Relaxed crystal structures

NbPd3 (P63/mmc), relaxed in PBEsol:
{"group": "P6_3/mmc", "cell": {"a": 5.479, "c": 4.614}, "sites": [["Pd", "6h", 0.832, 0.664, 0.25], ["Nb", "2c", "1/3", "2/3", 0.25]]}

WPd3 (P63/mmc), relaxed in r2SCAN:
{"group": "P6_3/mmc", "cell": {"a": 5.472, "c": 4.584}, "sites": [["Pd", "6h", 0.8294, 0.6588, 0.25], ["W", "2c", "1/3", "2/3", 0.25]]}

NbPd3 (Pmmn), relaxed in r2SCAN:
{"group": "Pmmn", "origin": 2, "cell": {"a": 5.512, "b": 13.667, "c": 4.868}, "sites": [["Nb", "2a", 0.25, 0.25, 0.0126], ["Nb", "4e", 0.25, 0.5855, 0.664], ["Pd", "2b", 0.25, 0.75, 0.9767], ["Pd", "4e", 0.25, 0.0842, 0.3409], ["Pd", "4f", 0.0017, 0.25, 0.5121], ["Pd", "8g", 0.0012, 0.0827, 0.8381]]}

NbPd3 (Pmmn), relaxed in r2SCAN:
{"group": "Pmmn", "origin": 2, "cell": {"a": 5.495, "b": 4.569, "c": 4.873}, "sites": [["Nb", "2a", 0.25, 0.25, 0.3454], ["Pd", "2b", 0.25, 0.75, 0.6593], ["Pd", "4f", 0.0001, 0.25, 0.8369]]}
